Relaxed structures from a DFT study of the reaction BH2* → BH* + H* (decomposition of an adsorbed fragment; the group's H moves to a surface Si atom that is three or more bonds from its site, and its B atom bonds to a surface Ge atom that is bonded to its site) at the two atoms of one dimer (Ge-BH2 and Ge-H) on otherwise clean Si(001)-2×1

They can include metastable forms and reference structures, such as a clean host or a free molecule. Learned potentials proposed many of the starting structures, and made any amorphous part.

A slab (BGe2H35Si110), relaxed in r2SCAN+rVV10 with the first 64 atoms held:
148
Lattice="15.3748 0 0 0 15.3748 0 0 0 25" pbc="T T F"
H 1.922 0.789 6
H 5.766 0.789 6
H 9.609 0.789 6
H 13.453 0.789 6
H 1.922 3.055 6
H 5.766 3.055 6
H 9.609 3.055 6
H 13.453 3.055 6
H 1.922 4.633 6
H 5.766 4.633 6
H 9.609 4.633 6
H 13.453 4.633 6
H 1.922 6.899 6
H 5.766 6.899 6
H 9.609 6.899 6
H 13.453 6.899 6
H 1.922 8.476 6
H 5.766 8.476 6
H 9.609 8.476 6
H 13.453 8.476 6
H 1.922 10.742 6
H 5.766 10.742 6
H 9.609 10.742 6
H 13.453 10.742 6
H 1.922 12.32 6
H 5.766 12.32 6
H 9.609 12.32 6
H 13.453 12.32 6
H 1.922 14.586 6
H 5.766 14.586 6
H 9.609 14.586 6
H 13.453 14.586 6
Si 1.922 1.922 6.968
Si 5.766 1.922 6.968
Si 9.609 1.922 6.968
Si 13.453 1.922 6.968
Si 1.922 5.766 6.968
Si 5.766 5.766 6.968
Si 9.609 5.766 6.968
Si 13.453 5.766 6.968
Si 1.922 9.609 6.968
Si 5.766 9.609 6.968
Si 9.609 9.609 6.968
Si 13.453 9.609 6.968
Si 1.922 13.453 6.968
Si 5.766 13.453 6.968
Si 9.609 13.453 6.968
Si 13.453 13.453 6.968
Si 0 1.922 8.327
Si 3.844 1.922 8.327
Si 7.687 1.922 8.327
Si 11.531 1.922 8.327
Si 0 5.766 8.327
Si 3.844 5.766 8.327
Si 7.687 5.766 8.327
Si 11.531 5.766 8.327
Si 0 9.609 8.327
Si 3.844 9.609 8.327
Si 7.687 9.609 8.327
Si 11.531 9.609 8.327
Si 0 13.453 8.327
Si 3.844 13.453 8.327
Si 7.687 13.453 8.327
Si 11.531 13.453 8.327
Si 3.902 0.004 9.674
Si 15.36 0.002 9.68
Si 3.857 3.84 9.682
Si 7.633 3.847 9.693
Si 11.53 3.844 9.696
Si 15.314 3.841 9.676
Si 3.91 7.686 9.682
Si 7.661 7.69 9.689
Si 11.581 7.691 9.689
Si 15.366 7.685 9.684
Si 3.862 11.533 9.676
Si 7.636 11.529 9.687
Si 11.542 11.529 9.687
Si 15.328 11.537 9.668
Si 7.674 15.369 9.692
Si 11.592 15.371 9.685
Si 1.951 0.004 10.937
Si 1.889 3.846 10.939
Si 1.959 7.685 10.944
Si 1.899 11.528 10.938
Si 9.575 3.881 10.99
Si 9.626 7.683 10.956
Si 9.585 11.478 10.973
Si 9.646 15.362 10.963
Si 5.782 0.014 11.127
Si 13.485 0.014 11.135
Si 5.731 3.843 11.13
Si 13.427 3.839 11.123
Si 5.784 7.679 11.149
Si 13.483 7.68 11.126
Si 5.737 11.526 11.124
Si 13.444 11.553 11.104
Si 1.914 1.923 12.265
Si 9.6 1.919 12.284
Si 1.924 5.764 12.274
Si 9.554 5.812 12.337
Si 1.938 9.61 12.271
Si 9.554 9.57 12.336
Si 9.611 13.406 12.285
Si 1.921 13.454 12.255
Si 5.754 1.926 12.546
Si 13.453 1.931 12.549
Si 5.782 5.739 12.546
Si 13.461 5.749 12.529
Si 5.769 9.62 12.537
Si 13.514 9.635 12.48
Si 5.723 13.463 12.508
Si 13.483 13.464 12.528
Si 11.5 9.567 13.698
Si 3.727 1.821 13.799
Si 11.423 1.834 13.805
Si 0.102 2.036 13.808
Si 7.772 2.037 13.821
Si 0.1 5.656 13.797
Si 11.443 5.811 13.779
Si 3.754 5.87 13.797
Si 3.757 9.496 13.806
Si 0.119 9.722 13.794
Si 0.12 13.349 13.797
Si 7.737 13.431 13.756
Si 3.723 13.562 13.797
Si 11.478 13.6 13.809
Si 7.76 5.788 13.854
Si 7.74 9.525 13.871
Si 0.992 0.009 14.534
Si 8.684 0.034 14.532
Si 2.845 3.855 14.532
Si 0.985 7.685 14.525
Si 2.857 11.521 14.529
Si 10.708 11.568 14.548
Si 10.493 3.83 14.558
Si 8.359 11.518 14.966
Si 8.279 3.888 15.212
Ge 11.187 7.706 15.22
Si 3.215 0.004 15.259
Si 10.913 0.021 15.257
Si 0.621 3.85 15.267
Si 3.215 7.681 15.252
Si 0.631 11.534 15.259
Ge 7.48 7.649 15.387
B 9.332 8.286 15.865
H 12.404 7.763 16.169
H 8.047 11.61 16.419
H 9.443 9.258 16.568

A slab (BGe2H35Si110), relaxed in r2SCAN+rVV10 with the first 64 atoms held:
148
Lattice="15.3748 0 0 0 15.3748 0 0 0 25" pbc="T T F"
H 1.922 0.789 6
H 5.766 0.789 6
H 9.609 0.789 6
H 13.453 0.789 6
H 1.922 3.055 6
H 5.766 3.055 6
H 9.609 3.055 6
H 13.453 3.055 6
H 1.922 4.633 6
H 5.766 4.633 6
H 9.609 4.633 6
H 13.453 4.633 6
H 1.922 6.899 6
H 5.766 6.899 6
H 9.609 6.899 6
H 13.453 6.899 6
H 1.922 8.476 6
H 5.766 8.476 6
H 9.609 8.476 6
H 13.453 8.476 6
H 1.922 10.742 6
H 5.766 10.742 6
H 9.609 10.742 6
H 13.453 10.742 6
H 1.922 12.32 6
H 5.766 12.32 6
H 9.609 12.32 6
H 13.453 12.32 6
H 1.922 14.586 6
H 5.766 14.586 6
H 9.609 14.586 6
H 13.453 14.586 6
Si 1.922 1.922 6.968
Si 5.766 1.922 6.968
Si 9.609 1.922 6.968
Si 13.453 1.922 6.968
Si 1.922 5.766 6.968
Si 5.766 5.766 6.968
Si 9.609 5.766 6.968
Si 13.453 5.766 6.968
Si 1.922 9.609 6.968
Si 5.766 9.609 6.968
Si 9.609 9.609 6.968
Si 13.453 9.609 6.968
Si 1.922 13.453 6.968
Si 5.766 13.453 6.968
Si 9.609 13.453 6.968
Si 13.453 13.453 6.968
Si 0 1.922 8.327
Si 3.844 1.922 8.327
Si 7.687 1.922 8.327
Si 11.531 1.922 8.327
Si 0 5.766 8.327
Si 3.844 5.766 8.327
Si 7.687 5.766 8.327
Si 11.531 5.766 8.327
Si 0 9.609 8.327
Si 3.844 9.609 8.327
Si 7.687 9.609 8.327
Si 11.531 9.609 8.327
Si 0 13.453 8.327
Si 3.844 13.453 8.327
Si 7.687 13.453 8.327
Si 11.531 13.453 8.327
Si 7.675 0.006 9.691
Si 11.594 0.003 9.686
Si 3.861 3.842 9.675
Si 7.637 3.846 9.687
Si 11.543 3.846 9.688
Si 15.327 3.838 9.668
Si 3.909 7.688 9.681
Si 7.661 7.684 9.688
Si 11.582 7.684 9.69
Si 15.365 7.69 9.685
Si 3.857 11.534 9.679
Si 7.634 11.528 9.693
Si 11.532 11.531 9.697
Si 15.315 11.534 9.678
Si 3.901 15.372 9.672
Si 15.359 15.372 9.682
Si 1.898 3.846 10.937
Si 1.958 7.689 10.944
Si 1.891 11.526 10.94
Si 1.952 15.368 10.937
Si 9.647 0.013 10.963
Si 9.585 3.898 10.973
Si 9.626 7.692 10.956
Si 9.575 11.494 10.99
Si 5.736 3.85 11.122
Si 13.443 3.821 11.106
Si 5.783 7.695 11.146
Si 13.483 7.697 11.129
Si 5.73 11.53 11.127
Si 13.428 11.537 11.126
Si 5.781 15.363 11.124
Si 13.485 15.359 11.139
Si 1.923 1.92 12.254
Si 9.61 1.969 12.285
Si 1.936 5.763 12.27
Si 9.554 5.805 12.337
Si 1.926 9.609 12.276
Si 9.552 9.563 12.336
Si 1.922 13.449 12.265
Si 9.602 13.455 12.284
Si 5.723 1.913 12.505
Si 13.482 1.91 12.531
Si 13.514 5.741 12.482
Si 5.767 5.754 12.536
Si 5.781 9.633 12.542
Si 13.462 9.629 12.534
Si 5.752 13.45 12.538
Si 13.453 13.443 12.558
Si 11.5 5.813 13.699
Si 3.725 1.816 13.795
Si 11.475 1.777 13.81
Si 7.735 1.947 13.752
Si 0.122 2.026 13.797
Si 0.119 5.651 13.795
Si 3.756 5.88 13.807
Si 3.756 9.501 13.797
Si 11.438 9.572 13.78
Si 0.103 9.72 13.8
Si 0.111 13.335 13.806
Si 7.766 13.34 13.812
Si 11.419 13.54 13.812
Si 3.734 13.555 13.802
Si 7.737 5.85 13.869
Si 7.757 9.585 13.852
Si 10.706 3.811 14.546
Si 2.857 3.856 14.53
Si 0.988 7.689 14.525
Si 2.862 11.52 14.539
Si 8.671 15.342 14.529
Si 0.997 15.366 14.532
Si 10.476 11.548 14.562
Si 8.357 3.858 14.964
Ge 11.194 7.676 15.221
Si 8.256 11.49 15.207
Si 3.219 -0.001 15.258
Si 0.631 3.84 15.263
Si 3.216 7.693 15.256
Si 0.635 11.525 15.267
Si 10.897 15.357 15.257
Ge 7.489 7.724 15.386
B 9.342 7.09 15.867
H 12.416 7.62 16.164
H 8.047 3.763 16.418
H 9.455 6.119 16.571

A slab (BGe2H35Si110), relaxed in r2SCAN+rVV10 with the first 64 atoms held:
148
Lattice="15.3748 0 0 0 15.3748 0 0 0 25" pbc="T T F"
H 1.922 0.789 6
H 5.766 0.789 6
H 9.609 0.789 6
H 13.453 0.789 6
H 1.922 3.055 6
H 5.766 3.055 6
H 9.609 3.055 6
H 13.453 3.055 6
H 1.922 4.633 6
H 5.766 4.633 6
H 9.609 4.633 6
H 13.453 4.633 6
H 1.922 6.899 6
H 5.766 6.899 6
H 9.609 6.899 6
H 13.453 6.899 6
H 1.922 8.476 6
H 5.766 8.476 6
H 9.609 8.476 6
H 13.453 8.476 6
H 1.922 10.742 6
H 5.766 10.742 6
H 9.609 10.742 6
H 13.453 10.742 6
H 1.922 12.32 6
H 5.766 12.32 6
H 9.609 12.32 6
H 13.453 12.32 6
H 1.922 14.586 6
H 5.766 14.586 6
H 9.609 14.586 6
H 13.453 14.586 6
Si 1.922 1.922 6.968
Si 5.766 1.922 6.968
Si 9.609 1.922 6.968
Si 13.453 1.922 6.968
Si 1.922 5.766 6.968
Si 5.766 5.766 6.968
Si 9.609 5.766 6.968
Si 13.453 5.766 6.968
Si 1.922 9.609 6.968
Si 5.766 9.609 6.968
Si 9.609 9.609 6.968
Si 13.453 9.609 6.968
Si 1.922 13.453 6.968
Si 5.766 13.453 6.968
Si 9.609 13.453 6.968
Si 13.453 13.453 6.968
Si 0 1.922 8.327
Si 3.844 1.922 8.327
Si 7.687 1.922 8.327
Si 11.531 1.922 8.327
Si 0 5.766 8.327
Si 3.844 5.766 8.327
Si 7.687 5.766 8.327
Si 11.531 5.766 8.327
Si 0 9.609 8.327
Si 3.844 9.609 8.327
Si 7.687 9.609 8.327
Si 11.531 9.609 8.327
Si 0 13.453 8.327
Si 3.844 13.453 8.327
Si 7.687 13.453 8.327
Si 11.531 13.453 8.327
Si 3.911 0 9.683
Si 11.593 0.001 9.687
Si 15.356 0.001 9.689
Si 3.853 3.839 9.677
Si 7.642 3.85 9.697
Si 11.535 3.85 9.701
Si 15.315 3.839 9.672
Si 3.901 7.687 9.677
Si 7.66 7.686 9.677
Si 11.585 7.686 9.685
Si 15.354 7.687 9.679
Si 3.857 11.536 9.674
Si 7.642 11.526 9.693
Si 11.545 11.525 9.69
Si 15.321 11.537 9.669
Si 7.678 15.373 9.69
Si 1.955 0.003 10.939
Si 1.888 3.838 10.937
Si 1.947 7.686 10.934
Si 9.618 7.661 10.939
Si 1.894 11.537 10.935
Si 9.643 0.008 10.955
Si 9.579 3.859 11.007
Si 9.59 11.504 10.986
Si 5.798 0.007 11.142
Si 13.479 0.011 11.149
Si 5.729 3.822 11.119
Si 13.437 3.821 11.122
Si 5.785 7.684 11.131
Si 13.479 7.68 11.133
Si 5.732 11.555 11.118
Si 13.441 11.557 11.115
Si 1.921 1.921 12.273
Si 9.625 1.913 12.304
Si 1.92 5.764 12.257
Si 9.623 5.817 12.345
Si 9.611 9.538 12.3
Si 1.921 9.611 12.253
Si 9.617 13.448 12.281
Si 1.925 13.455 12.266
Si 5.742 5.74 12.506
Si 13.475 5.738 12.513
Si 5.729 9.635 12.499
Si 13.497 9.636 12.494
Si 5.768 13.461 12.55
Si 5.78 1.921 12.556
Si 13.429 1.924 12.57
Si 13.456 13.46 12.55
Si 11.486 9.597 13.737
Si 3.745 1.816 13.8
Si 11.398 1.891 13.823
Si 0.097 2.031 13.801
Si 7.797 2.054 13.83
Si 0.109 5.649 13.793
Si 7.736 5.553 13.778
Si 11.474 5.708 13.778
Si 3.736 5.864 13.783
Si 3.73 9.512 13.785
Si 0.117 9.724 13.794
Si 7.737 9.771 13.752
Si 0.11 13.351 13.799
Si 7.8 13.387 13.799
Si 3.741 13.567 13.804
Si 11.439 13.601 13.823
Si 0.991 0.008 14.535
Si 8.693 0.038 14.544
Si 2.853 3.839 14.535
Si 0.991 7.683 14.519
Si 2.85 11.541 14.531
Si 10.535 11.587 14.521
Ge 8.103 7.668 14.773
Si 10.753 3.827 15.013
Si 10.915 0.042 15.249
Si 3.222 7.687 15.236
Ge 11.436 7.667 15.176
Si 8.315 11.549 15.216
Si 3.216 0.006 15.26
Si 0.629 3.842 15.26
Si 8.319 3.836 15.309
Si 0.627 11.536 15.26
B 9.614 7.726 16.078
H 12.651 7.715 16.118
H 11.402 3.858 16.359
H 9.486 7.785 17.262

A slab (BGe2H35Si110), relaxed in r2SCAN+rVV10 with the first 64 atoms held:
148
Lattice="15.3748 0 0 0 15.3748 0 0 0 25" pbc="T T F"
H 1.922 0.789 6
H 5.766 0.789 6
H 9.609 0.789 6
H 13.453 0.789 6
H 1.922 3.055 6
H 5.766 3.055 6
H 9.609 3.055 6
H 13.453 3.055 6
H 1.922 4.633 6
H 5.766 4.633 6
H 9.609 4.633 6
H 13.453 4.633 6
H 1.922 6.899 6
H 5.766 6.899 6
H 9.609 6.899 6
H 13.453 6.899 6
H 1.922 8.476 6
H 5.766 8.476 6
H 9.609 8.476 6
H 13.453 8.476 6
H 1.922 10.742 6
H 5.766 10.742 6
H 9.609 10.742 6
H 13.453 10.742 6
H 1.922 12.32 6
H 5.766 12.32 6
H 9.609 12.32 6
H 13.453 12.32 6
H 1.922 14.586 6
H 5.766 14.586 6
H 9.609 14.586 6
H 13.453 14.586 6
Si 1.922 1.922 6.968
Si 5.766 1.922 6.968
Si 9.609 1.922 6.968
Si 13.453 1.922 6.968
Si 1.922 5.766 6.968
Si 5.766 5.766 6.968
Si 9.609 5.766 6.968
Si 13.453 5.766 6.968
Si 1.922 9.609 6.968
Si 5.766 9.609 6.968
Si 9.609 9.609 6.968
Si 13.453 9.609 6.968
Si 1.922 13.453 6.968
Si 5.766 13.453 6.968
Si 9.609 13.453 6.968
Si 13.453 13.453 6.968
Si 0 1.922 8.327
Si 3.844 1.922 8.327
Si 7.687 1.922 8.327
Si 11.531 1.922 8.327
Si 0 5.766 8.327
Si 3.844 5.766 8.327
Si 7.687 5.766 8.327
Si 11.531 5.766 8.327
Si 0 9.609 8.327
Si 3.844 9.609 8.327
Si 7.687 9.609 8.327
Si 11.531 9.609 8.327
Si 0 13.453 8.327
Si 3.844 13.453 8.327
Si 7.687 13.453 8.327
Si 11.531 13.453 8.327
Si 15.349 0 9.69
Si 3.871 3.847 9.696
Si 7.633 3.849 9.696
Si 15.314 3.841 9.679
Si 11.53 3.85 9.7
Si 3.892 7.678 9.664
Si 7.671 7.687 9.679
Si 11.595 7.682 9.676
Si 15.36 7.685 9.681
Si 3.85 11.54 9.669
Si 7.639 11.53 9.68
Si 11.56 11.539 9.676
Si 15.32 11.536 9.673
Si 3.91 15.372 9.689
Si 7.671 15.372 9.694
Si 11.57 15.367 9.703
Si 1.949 0.001 10.939
Si 1.892 3.842 10.94
Si 1.952 7.684 10.938
Si 9.642 7.682 10.933
Si 1.894 11.534 10.939
Si 9.601 11.541 10.938
Si 9.569 3.876 10.996
Si 9.615 15.354 10.992
Si 13.426 3.834 11.133
Si 5.77 7.66 11.099
Si 13.484 7.682 11.129
Si 13.443 11.546 11.123
Si 5.728 11.553 11.1
Si 5.753 3.854 11.166
Si 5.8 15.371 11.156
Si 13.469 15.37 11.152
Si 9.71 9.609 12.218
Si 1.918 1.921 12.269
Si 9.597 1.927 12.293
Si 1.919 5.764 12.267
Si 9.56 5.816 12.33
Si 1.943 9.609 12.26
Si 9.6 13.419 12.328
Si 1.917 13.455 12.266
Si 5.71 9.607 12.425
Si 13.468 5.754 12.533
Si 13.51 9.618 12.505
Si 5.768 1.921 12.565
Si 13.444 1.921 12.559
Si 5.776 5.788 12.583
Si 5.762 13.435 12.565
Si 13.44 13.45 12.564
Si 7.787 9.602 13.489
Si 11.496 9.633 13.725
Si 3.734 1.815 13.805
Si 11.414 1.81 13.824
Si 0.103 2.023 13.806
Si 7.79 2.019 13.829
Si 0.108 5.653 13.806
Si 11.441 5.792 13.775
Si 3.734 5.878 13.802
Si 3.759 9.502 13.792
Si 0.132 9.717 13.789
Si 0.104 13.34 13.803
Si 11.404 13.495 13.824
Si 3.731 13.564 13.801
Si 7.786 5.801 13.899
Si 7.761 13.304 13.885
Si 2.853 3.847 14.536
Si 0.999 7.684 14.529
Si 2.865 11.528 14.528
Si 0.989 15.369 14.54
Si 10.499 3.818 14.562
Si 8.684 15.352 14.585
Ge 10.866 7.743 15.029
Si 8.5 11.341 15.048
Si 10.883 11.51 14.975
Si 8.29 3.877 15.243
Ge 8.39 7.832 15.179
Si 10.904 15.347 15.23
Si 3.214 0 15.266
Si 0.63 3.838 15.262
Si 3.223 7.694 15.257
Si 0.642 11.524 15.259
B 7.562 9.678 15.59
H 6.378 9.687 15.771
H 11.496 7.742 16.43
H 11.411 11.456 16.37

A slab (BGe2H35Si110), relaxed in r2SCAN+rVV10 with the first 64 atoms held:
148
Lattice="15.3748 0 0 0 15.3748 0 0 0 25" pbc="T T F"
H 1.922 0.789 6
H 5.766 0.789 6
H 9.609 0.789 6
H 13.453 0.789 6
H 1.922 3.055 6
H 5.766 3.055 6
H 9.609 3.055 6
H 13.453 3.055 6
H 1.922 4.633 6
H 5.766 4.633 6
H 9.609 4.633 6
H 13.453 4.633 6
H 1.922 6.899 6
H 5.766 6.899 6
H 9.609 6.899 6
H 13.453 6.899 6
H 1.922 8.476 6
H 5.766 8.476 6
H 9.609 8.476 6
H 13.453 8.476 6
H 1.922 10.742 6
H 5.766 10.742 6
H 9.609 10.742 6
H 13.453 10.742 6
H 1.922 12.32 6
H 5.766 12.32 6
H 9.609 12.32 6
H 13.453 12.32 6
H 1.922 14.586 6
H 5.766 14.586 6
H 9.609 14.586 6
H 13.453 14.586 6
Si 1.922 1.922 6.968
Si 5.766 1.922 6.968
Si 9.609 1.922 6.968
Si 13.453 1.922 6.968
Si 1.922 5.766 6.968
Si 5.766 5.766 6.968
Si 9.609 5.766 6.968
Si 13.453 5.766 6.968
Si 1.922 9.609 6.968
Si 5.766 9.609 6.968
Si 9.609 9.609 6.968
Si 13.453 9.609 6.968
Si 1.922 13.453 6.968
Si 5.766 13.453 6.968
Si 9.609 13.453 6.968
Si 13.453 13.453 6.968
Si 0 1.922 8.327
Si 3.844 1.922 8.327
Si 7.687 1.922 8.327
Si 11.531 1.922 8.327
Si 0 5.766 8.327
Si 3.844 5.766 8.327
Si 7.687 5.766 8.327
Si 11.531 5.766 8.327
Si 0 9.609 8.327
Si 3.844 9.609 8.327
Si 7.687 9.609 8.327
Si 11.531 9.609 8.327
Si 0 13.453 8.327
Si 3.844 13.453 8.327
Si 7.687 13.453 8.327
Si 11.531 13.453 8.327
Si 3.895 0.002 9.679
Si 7.666 0 9.689
Si 15.345 0.001 9.686
Si 3.856 3.843 9.686
Si 7.626 3.847 9.69
Si 11.529 3.848 9.695
Si 15.309 3.84 9.676
Si 3.91 7.688 9.68
Si 7.673 7.689 9.685
Si 11.603 7.68 9.673
Si 15.362 7.689 9.688
Si 3.866 11.53 9.685
Si 7.641 11.528 9.686
Si 11.568 11.54 9.672
Si 15.321 11.532 9.68
Si 11.571 15.37 9.696
Si 1.941 0.001 10.938
Si 1.884 3.842 10.938
Si 1.959 7.689 10.943
Si 9.652 7.678 10.923
Si 1.899 11.529 10.942
Si 9.612 11.54 10.928
Si 9.565 3.867 10.98
Si 9.614 15.359 10.977
Si 5.78 0.009 11.132
Si 5.733 3.843 11.142
Si 13.422 3.831 11.129
Si 5.792 7.692 11.14
Si 13.481 7.69 11.14
Si 5.747 11.523 11.137
Si 13.439 11.539 11.135
Si 13.467 15.372 11.146
Si 9.74 9.606 12.196
Si 1.907 1.921 12.267
Si 9.589 1.925 12.288
Si 1.912 5.764 12.264
Si 9.558 5.804 12.306
Si 1.951 9.609 12.274
Si 9.605 13.426 12.303
Si 1.907 13.454 12.263
Si 5.741 5.768 12.545
Si 13.465 5.752 12.523
Si 13.476 9.617 12.542
Si 5.723 13.457 12.525
Si 5.751 1.922 12.554
Si 13.436 1.92 12.555
Si 5.789 9.611 12.56
Si 13.434 13.454 12.555
Si 7.934 9.619 13.608
Si 3.721 1.812 13.803
Si 11.409 1.804 13.823
Si 0.091 2.027 13.805
Si 7.772 2.027 13.82
Si 0.1 5.654 13.801
Si 7.743 5.731 13.817
Si 11.438 5.773 13.76
Si 3.721 5.868 13.8
Si 3.762 9.499 13.827
Si 11.456 9.632 13.787
Si 0.125 9.719 13.796
Si 0.093 13.345 13.799
Si 7.722 13.369 13.795
Si 11.402 13.511 13.81
Si 3.714 13.563 13.797
Si 2.834 3.84 14.536
Si 10.486 3.807 14.541
Si 0.987 7.685 14.535
Si 2.855 11.527 14.541
Si 0.978 15.372 14.537
Si 8.676 0 14.561
Ge 10.814 7.679 15.045
Si 10.839 11.57 14.993
Si 8.434 11.5 15.071
Si 8.272 3.876 15.236
Ge 8.297 7.683 15.183
Si 10.896 15.348 15.239
Si 3.203 -0.001 15.266
Si 0.61 3.841 15.267
Si 3.21 7.677 15.266
Si 0.629 11.532 15.259
B 8.18 9.655 15.727
H 9.298 9.648 16.166
H 11.36 11.523 16.391
H 11.426 7.674 16.455
